Relaxed structures: amorphous Hf38Si28Zr26Ta8 oxide

A learned potential made each cell by melting and quenching, and DFT then relaxed it at 0 K.

A cell of the glass, with its volume free (Hf13O67Si9Ta2Zr9), relaxed in r2SCAN+rVV10:
100
Lattice="11.088 0 0 0 11.088 0 0 0 11.088" pbc="T T T"
Hf 10.826 3.449 0.107
O 5.194 6.362 0.161
Zr 2.131 8.141 0.313
O 2.378 0.234 0.354
O 10.988 7.752 0.587
O 3.887 8.823 0.674
O 6.329 3.964 0.756
O 0.816 2.043 0.918
O 3.201 3.973 0.856
O 8.167 8.468 0.882
Hf 6.102 2.045 1.071
O 6.028 10.901 1.133
Hf 2.947 2.109 1.328
Si 5.933 5.42 1.253
O 2.041 6.49 1.415
O 10.484 4.795 1.512
Hf 0.405 0.12 1.554
O 9.809 10.302 1.642
O 7.284 6.157 1.746
Zr 7.774 10.418 1.944
O 1.388 9.372 1.994
O 7.828 1.657 2.091
Zr 11.051 6.523 2.207
Si 7.892 7.55 2.222
O 4.599 1.84 2.59
Hf 2.926 5.024 2.564
O 4.968 5.26 2.568
O 1.954 0.445 3.035
O 2.118 3.192 2.971
O 9.31 7.291 3.027
O 7.036 8.672 3.03
O 10.651 1.561 3.305
Si 2.116 9.879 3.379
O 3.634 9.459 3.493
O 1.268 6.03 3.723
O 8.333 11.07 3.795
Zr 8.809 2.012 3.941
O 5.818 10.741 4.261
Hf 1.295 2.031 4.365
O 6.25 3.095 4.424
O 4.826 7.066 4.487
Hf 5.081 1.523 4.584
O 3.422 4.816 4.624
O 7.331 6.024 4.562
O 1.129 9.508 4.57
Hf 5.608 5.12 4.676
Ta 5.035 8.856 4.734
O 9.198 3.569 5.169
O 3.24 1.881 5.278
Zr 8.592 7.323 5.343
O 0.835 3.646 5.484
Hf 7.595 10.529 5.52
Hf 1.814 5.476 5.574
O 10.2 6.069 5.653
O 6.764 8.737 5.652
O 9.374 9.29 5.666
O 9.049 1.016 5.882
O 1.033 0.799 6.033
O 4.045 9.185 6.268
Hf 0.124 9.999 6.264
O 6.35 0.858 6.355
Ta 10.131 4.381 6.636
O 5.36 4.96 6.627
O 2.757 6.561 7.026
O 8.037 7.177 7.19
Hf 2.385 1.794 7.287
Si 9.595 1.223 7.414
O 0.72 5.111 7.415
O 1.213 8.935 7.414
O 10.349 2.632 7.563
O 3.113 3.724 7.633
O 3.951 0.88 7.753
Si 4.711 4.208 7.86
Zr 3.11 8.398 7.883
O 10.343 10.965 7.851
O 9.067 5.029 8.119
Zr 5.878 1.093 8.326
O 8.235 1.174 8.371
O 5.618 3.054 8.418
Si 8.314 6.435 8.563
Zr 2.106 5.363 8.827
O 1.514 1.17 9.01
O 4.788 7.811 8.965
O 4.352 5.276 9.082
O 6.906 6.091 9.313
O 5.632 10.491 9.344
O 9.207 7.445 9.484
O 2.758 9.849 9.514
Si 5.372 6.497 9.638
O 2.128 7.192 9.596
Si 8.385 1.132 10.032
O 0.941 4.293 9.986
Si 1.681 10.991 9.953
O 6.905 1.664 10.332
O 9.511 2.161 10.519
O 0.33 10.298 10.598
O 8.54 10.712 10.569
Zr 9.674 8.95 10.687
Hf 4.524 10.511 10.922
O 4.414 1.531 11.063

A cell of the glass, with its volume free (Hf12O68Si9Ta4Zr8), relaxed in r2SCAN+rVV10:
101
Lattice="10.8429 0 0 0 10.8429 0 0 0 10.8429" pbc="T T T"
Ta 4.159 1.113 0.241
Zr 0.167 2.032 0.231
O 5.55 10.571 0.221
O 8.971 5.074 0.334
O 1.125 6.432 0.439
O 9.548 7.801 0.369
O 8.202 10.035 0.449
O 8.951 2.192 0.465
Si 1.96 5.026 0.526
O 1.381 9.022 0.568
O 3.871 3.012 0.738
O 3.576 7.381 0.657
O 2.202 1.064 0.796
O 6.185 2.033 0.806
Hf 7.63 3.611 0.972
O 0.964 3.838 1.028
O 5.55 4.877 1.077
Si 2.062 7.63 1.056
Zr 10.138 9.607 1.165
Ta 7.311 0.564 1.49
Hf 5.364 6.948 1.519
O 7.364 7.25 1.549
O 2.762 5.168 1.948
Hf 9.219 6.436 1.899
O 4.159 0.592 2.3
O 9.132 0.252 2.377
O 0.389 1.949 2.413
Hf 4.192 3.921 2.51
O 1.972 7.673 2.668
O 0.543 10.37 2.742
Hf 2.225 0.79 2.839
O 7.687 2.333 2.756
O 7.904 4.778 2.79
O 10.066 8.109 2.808
O 4.82 8.333 2.839
O 10.628 5.335 2.858
O 6.588 10.543 2.909
O 2.681 2.752 3.237
Ta 0.846 3.88 3.263
O 4.628 5.809 3.563
Si 7.372 3.558 3.787
Ta 10.136 0.997 3.871
O 5.721 3.641 3.892
O 2.744 9.774 3.949
Hf 4.833 10.195 3.873
Hf 0.725 8.72 3.968
Zr 3.5 7.38 4.177
O 10.364 2.968 4.314
O 1.926 4.754 4.606
O 1.129 0.917 4.863
O 8.637 1.103 4.937
O 1.557 7.262 5.052
O 10.197 9.908 5.052
O 4.727 0.721 5.262
O 4.734 8.583 5.338
O 7.732 3.607 5.355
Zr 5.249 4.936 5.623
Si 1.638 5.756 5.974
O 3.582 6.172 6.016
O 6.381 6.54 5.959
O 0.046 5.324 6.18
Si 5.835 8.001 6.427
O 6.967 9.172 6.413
Si 1.106 0.979 6.503
Hf 8.508 2.186 6.589
O 5.049 3.288 6.597
Si 9.992 9.673 6.669
O 10.704 2.006 6.84
O 9.984 8.055 6.839
Zr 4.559 1.452 7.101
O 2.492 1.368 7.167
O 0.619 10.371 7.227
O 6.931 1.205 7.327
O 2.178 4.685 7.307
O 8.827 10.571 7.345
O 1.538 6.994 7.389
Si 7.053 10.366 7.573
Zr 0.318 3.94 7.671
O 8.998 3.717 7.827
O 5.025 7.815 7.835
O 5.258 10.469 7.801
Si 0.03 7.223 7.97
Zr 3.382 6.412 8.278
O 4.931 5.195 8.398
O 10.439 5.808 8.686
O 7.892 6.896 8.917
O 7.081 9.58 9.018
O 2.969 8.324 9.142
O 0.147 8.4 9.066
Hf 8.528 5.132 9.196
O 4.593 2.116 9.339
O 0.555 2.999 9.443
Hf 4.84 9.287 9.398
Zr 1.487 9.771 9.479
O 3.358 10.72 9.752
O 6.967 3.993 9.884
Hf 4.913 3.999 9.971
O 2.943 5.011 10.053
Hf 7.702 8.213 10.38
O 10.826 0.047 10.471
O 5.753 7.814 10.544

A cell of the glass, with its volume free (Hf13O69Si10Ta2Zr9), relaxed in r2SCAN+rVV10:
103
Lattice="11.0765 0 0 0 11.0765 0 0 0 11.0765" pbc="T T T"
Zr 3.543 1.391 0.025
O 10.578 0.464 0.065
O 5.093 2.551 0.296
O 1.902 2.367 0.471
O 0.477 9.155 0.605
Hf 11.07 2.394 0.689
O 7.259 4.3 0.668
Hf 3.241 6.153 0.848
O 8.783 9.073 0.888
Zr 7.217 10.584 0.978
O 9.392 6.294 1.059
Hf 4.002 9.478 1.189
O 9.505 3.594 1.541
Si 9.074 7.718 1.776
O 3.984 0.436 1.864
O 1.468 6.442 1.894
Hf 10.558 10.251 1.863
O 3.79 4.653 2.012
O 4.377 7.347 1.994
O 6.64 1.176 2.105
O 5.948 9.307 2.078
O 0.403 1.039 2.334
Zr 10.804 5.208 2.546
O 2.558 9.094 2.498
O 8.734 11.058 2.525
Hf 7.76 4.033 2.725
O 10.376 8.122 2.667
O 7.858 7.606 2.82
O 0.664 3.433 2.859
O 6.213 5.547 2.897
Ta 5.983 7.575 3.011
Si 7.747 1.016 3.318
Si 4.783 4.713 3.277
Zr 1.294 7.925 3.373
Zr 4.653 1.3 3.48
Si 1.13 1.999 3.458
O 9.055 5.195 3.521
O 5.494 3.267 3.558
O 2.676 1.935 3.792
O 8.37 2.418 3.787
O 0.229 10.067 3.839
O 0.528 6.037 4.231
O 4.152 5.617 4.43
O 6.701 0.58 4.484
O 5.44 8.096 4.63
O 4.257 10.853 4.653
O 0.162 1.54 4.873
Si 10.723 10.918 5.086
O 9.142 0.015 5.201
O 2.168 7.79 5.258
O 10.718 4.092 5.926
Hf 4.301 6.931 5.966
Hf 7.683 1.032 6.233
Hf 0.878 5.688 6.168
Si 4.383 10.532 6.209
Si 10.948 2.565 6.325
O 6.087 6.325 6.428
O 0.347 10.312 6.394
O 6.852 2.849 6.45
O 4.008 8.972 6.533
O 2.816 5.5 6.637
Zr 1.885 9.105 6.828
O 5.721 0.095 6.882
O 4.209 2.439 6.892
O 1.371 2.479 6.88
O 0.195 7.422 6.891
O 2.932 11.055 6.874
O 9.769 1.815 7.158
Si 5.611 3.003 7.472
O 8.503 7.526 7.81
O 7.92 0.202 8.002
Ta 2.691 1.668 7.997
Hf 7.104 6.176 8.048
O 5.312 4.493 8.156
O 3.997 7.053 8.232
O 0.974 4.963 8.335
Hf 10.224 8.078 8.44
Zr 3.182 5.1 8.653
O 1.353 8.79 8.727
O 5.46 9.259 8.795
O 6.14 2.29 8.876
O 1.236 0.885 9.035
Zr 6.036 0.077 9.079
O 10.131 9.985 9.093
O 4.045 0.767 9.153
Hf 9.451 0.835 9.201
O 3.003 3.143 9.192
O 7.788 4.652 9.206
Si 4.882 7.877 9.362
O 6.22 6.956 9.605
O 10.35 6.446 9.658
Si 0.604 5.516 9.82
O 9.719 2.691 10.112
Hf 1 10.217 10.116
O 2.038 6.143 10.198
Hf 5.887 3.904 10.269
O 7.837 0.433 10.398
O 4.347 5.184 10.472
O 4.002 8.008 10.737
Zr 9.051 4.608 10.762
O 0.168 4.524 11.049
O 2.752 10.483 10.998
O 5.479 10.631 11.028

A cell of the glass, with its volume free (Hf13O67Si9Ta2Zr9), relaxed in r2SCAN+rVV10:
100
Lattice="10.8664 0 0 0 10.8664 0 0 0 10.8664" pbc="T T T"
O 5.517 6.183 0.186
O 8.233 10.696 0.228
Ta 9.016 4.03 0.335
O 0.362 10.605 0.266
O 2.282 4.96 0.375
O 5.043 10.727 0.477
Zr 9.491 9.263 0.609
O 2.073 1.767 0.661
O 7.999 5.512 0.681
O 0.226 7.565 1.137
Zr 4.155 1.424 1.21
O 6.263 8.907 1.2
O 2.813 7.955 1.333
O 8.204 2.751 1.391
Hf 1.163 3.508 1.381
Zr 6.924 7.06 1.553
O 10.363 4.674 1.653
O 4.525 3.471 1.887
Hf 4.429 9.21 1.904
Hf 1.059 0.208 2.088
O 3.066 10.816 2.133
O 10.841 1.908 2.205
Si 1.475 7.911 2.222
O 8.763 8.115 2.323
O 9.936 10.441 2.574
Hf 8.949 1.415 2.7
O 5.143 7.32 2.692
Hf 9.886 6.334 2.809
O 5.845 1.612 2.897
O 1.162 9.246 3.011
O 1.169 6.615 3.14
O 1.823 3.557 3.177
O 7.808 5.899 3.25
Si 5.082 3.05 3.389
O 7.727 10.72 3.421
O 5.175 10.026 3.529
Si 6.213 0.292 3.901
O 6.182 4 4.036
O 3.58 5.608 3.985
Si 4.551 6.857 4.138
Ta 9.219 9.333 4.25
O 3.946 2.411 4.346
O 10.404 5.058 4.264
Zr 1.707 5.054 4.431
O 9.273 2.005 4.497
Si 6.972 5.332 4.544
O 9.777 7.508 4.563
O 3.77 8.155 4.748
O 5.873 6.436 4.982
O 6.276 0.769 5.414
O 1.486 1.664 5.357
O 10.428 10.18 5.4
O 8.003 9.333 5.649
Si 2.95 2.306 5.666
O 7.91 5.132 5.829
O 2.709 3.915 6.015
Zr 10.427 1.739 6.092
Hf 9.948 5.915 6.062
O 1.143 5.969 6.231
Si 3.982 8.407 6.37
O 10.31 3.719 6.59
O 5.349 9.185 6.666
O 3.703 1.6 6.896
O 3.93 6.873 6.889
Hf 6.782 10.479 6.948
O 2.765 9.266 7.027
O 6.199 3.084 7.06
O 8.941 0.624 7.156
O 9.679 7.67 7.176
Hf 2.839 5.342 7.497
Zr 9.738 9.658 7.527
O 9.16 5.411 7.925
Zr 7.246 4.424 7.982
O 0.463 2.093 8.198
O 0.683 10.339 8.239
Hf 4.92 2.239 8.337
O 7.829 9.313 8.41
Si 2.142 9.553 8.484
O 3.48 3.762 8.635
Hf 10.576 3.967 8.613
O 6.698 6.399 8.635
O 6.037 0.483 8.685
O 1.255 5.299 8.721
Zr 8.798 7.163 9.033
O 3.943 6.075 9.26
O 1.95 8.148 9.278
O 8.616 3.52 9.356
O 2.772 10.789 9.371
O 5.96 3.953 9.47
Si 5.363 6.872 9.533
O 5.262 8.454 9.554
O 10.085 8.645 9.575
Hf 1.145 1.03 9.741
O 10.179 5.833 10.122
Hf 6.592 9.875 10.183
Zr 1.256 6.6 10.322
O 4.355 2.312 10.367
O 10.82 3.071 10.531
Hf 4.292 4.403 10.533
O 7.918 7.992 10.709

A cell of the glass, with its volume free (Hf12O68Si9Ta4Zr8), relaxed in r2SCAN+rVV10:
101
Lattice="11.0753 0 0 0 11.0753 0 0 0 11.0753" pbc="T T T"
Zr 9.699 2.394 0.181
O 6.162 8.015 0.421
O 7.897 1.375 0.792
O 8.841 7.611 0.778
Hf 1.084 0.138 0.938
O 0.971 7.071 0.958
O 7.928 9.86 1.042
O 3.476 10.901 1.003
Si 7.472 8.281 1.296
Hf 4.469 7.614 1.359
O 0.587 2.075 1.525
O 3.198 5.96 1.538
O 4.639 2.184 1.552
O 6.794 3.745 1.558
O 10.28 10.433 1.611
Zr 4.614 4.284 1.816
Si 7.599 0.178 1.882
O 9.515 3.494 1.923
O 5.992 0.024 2.032
Si 4.497 0.629 1.984
Si 1.669 6.244 2.126
O 5.6 6.024 2.256
Si 8.082 3.968 2.498
O 1.069 4.771 2.527
O 4.067 8.74 2.844
O 1.315 10.446 2.811
O 7.071 8.042 2.868
Ta 0.596 3.023 3.2
O 8.082 5.429 3.177
O 8.389 0.3 3.294
O 3.798 0.341 3.437
O 1.684 7.244 3.442
O 3.752 4.362 3.649
Zr 10.4 10.324 3.668
O 7.792 2.973 3.805
O 10.741 1.308 3.868
Ta 6.613 6.469 3.861
Hf 2.689 9.634 3.931
O 9.47 8.571 4.111
O 2.038 2.461 4.21
O 5.402 2.119 4.343
O 10.407 3.685 4.528
O 4.858 6.887 4.715
Si 6.511 3.109 4.885
Hf 9.167 1.837 4.978
O 6.069 4.665 4.962
O 0.775 9.341 5.028
Hf 3.662 1.524 5.118
O 7.596 7.096 5.386
Hf 1.07 7.23 5.367
Si 9.052 7.761 5.412
Hf 3.795 4.932 5.502
O 1.762 5.351 5.639
O 2.746 10.866 5.578
O 10.207 6.537 5.665
O 2.896 8.265 5.728
O 9.428 11.074 5.75
Si 4.394 7.662 6.096
O 7.322 2.548 6.16
O 5.242 9.006 6.332
O 3.903 3.15 6.444
Zr 10.813 4.342 6.462
O 9.754 2.651 6.732
O 4.983 0.668 6.776
O 9.165 8.519 6.866
O 4.192 6.363 7.011
Zr 1.665 9.919 7.07
O 7.2 10.405 7.232
O 0.69 8.015 7.281
Si 5.6 10.291 7.286
O 1.025 3.181 7.555
O 9.128 5.01 7.669
Ta 9.013 10.626 7.662
O 0.074 10.973 7.786
O 2.668 0.683 8.007
O 0.482 5.59 7.999
Zr 8.14 3.171 8.054
Zr 10.109 7.06 8.065
Hf 4.346 2.083 8.257
O 8.71 1.208 8.454
O 6.152 3 8.642
O 2.379 9.239 8.826
O 5.071 9.952 8.754
Zr 0.915 1.436 8.894
O 2.9 3.156 9.184
Ta 1.498 4.397 9.159
O 9.132 9.6 9.268
O 10.684 7.531 9.843
O 2.304 5.887 9.898
O 4.912 1.197 10.002
Hf 3.622 10.454 10.012
O 8.248 3.293 10.139
O 0.19 3.389 10.094
Hf 1.677 7.779 10.242
O 2.087 0.766 10.354
O 10.65 0.818 10.483
Hf 6.211 2.682 10.783
O 4.952 4.137 10.908
O 3.446 8.517 10.969
O 0.807 9.504 10.975
Hf 9.867 9.154 11.067

A cell of the glass, with its volume free (Hf13O69Si10Ta2Zr9), relaxed in r2SCAN+rVV10:
103
Lattice="11.0182 0 0 0 11.0182 0 0 0 11.0182" pbc="T T T"
O 10.671 8.543 0.017
Hf 3.829 5.249 0.195
O 8.499 1.764 0.365
Si 3.336 10.85 0.424
O 6.819 9.265 1.027
Zr 0.264 10.562 1.055
Zr 0.425 3.792 1.194
O 5.019 3.945 1.191
Hf 0.725 6.919 1.21
Zr 8.67 8.64 1.226
O 2.128 5.17 1.322
O 4.696 6.587 1.322
O 4.629 10.541 1.296
O 2.19 0.334 1.43
O 10.825 1.625 1.584
O 9.51 3.734 1.712
O 9.454 10.337 1.656
Si 9.273 2.129 1.795
O 9.672 6.995 1.797
O 1.083 8.786 2.128
Si 5.81 9.807 2.144
Si 4.918 3.433 2.702
O 4.21 1.985 2.76
O 0.273 5.575 2.833
O 1.63 3.169 2.864
O 5.286 8.533 3.035
O 8.471 1.632 3.075
Zr 2.395 1.326 3.219
O 6.54 5.904 3.238
Ta 4.811 6.717 3.159
O 8.342 8.427 3.323
O 4.043 4.648 3.427
O 6.489 10.653 3.359
O 2.773 7.002 3.492
O 0.791 0.017 3.746
O 6.234 3.252 3.668
Hf 2.034 5.066 3.684
Zr 9.447 6.621 3.802
O 3.325 10.305 4.123
Hf 1.488 8.9 4.183
Hf 7.045 1.413 4.42
O 10.948 7.644 4.499
O 8.8 4.821 4.731
Zr 6.698 4.923 5.032
Hf 7.394 9.008 4.973
O 2.316 1.732 5.206
O 5.032 6.375 5.179
O 5.162 0.901 5.264
O 10.649 2.577 5.297
Si 4.441 10.43 5.301
O 7.746 6.988 5.426
O 1.819 4.957 5.63
O 5.419 9.137 5.593
O 7.932 10.932 5.6
Hf 0.515 0.863 5.656
O 7.594 2.76 5.889
O 2.689 8.317 5.893
O 0.689 9.83 5.905
O 4.899 3.506 6.283
Hf 9.332 3.575 6.299
Zr 3.732 1.864 6.674
Hf 4.307 7.435 6.668
O 8.4 8.8 6.82
O 3.763 10.678 6.782
O 6.759 5.296 7.146
Si 2.275 4.801 7.17
O 10.23 0.752 7.334
O 9.382 5.36 7.347
O 3.7 5.599 7.435
Hf 1.998 9.648 7.386
O 1.722 0.739 7.543
O 2.407 3.231 7.585
Hf 8.105 6.923 7.62
Hf 8.66 10.654 7.581
O 5.934 7.689 7.884
Zr 5.357 4.256 8.113
O 1.226 5.497 8.174
O 10.108 3.177 8.276
O 4.933 2.013 8.417
O 3.247 8.283 8.393
O 7.457 0.777 8.639
O 0.658 9.028 8.65
Zr 0.514 1.758 8.904
O 9.905 7.114 8.874
Hf 10.609 5.066 9.058
O 7.067 3.657 9.288
O 9.132 9.624 9.255
Si 10.356 8.582 9.411
Si 5.917 7.298 9.5
O 5.145 5.852 9.637
O 7.496 7.17 9.714
Si 4.377 2.122 9.944
O 3.884 3.647 9.894
Ta 7.284 1.998 10.008
Si 3.316 8.234 10.018
O 0.234 0.372 10.223
O 3.298 0.998 10.293
O 0.731 3.284 10.254
O 4.93 8.32 10.289
O 2.511 7.016 10.703
O 2.698 9.595 10.659
O 5.656 1.706 10.876
O 10.888 5.573 10.993
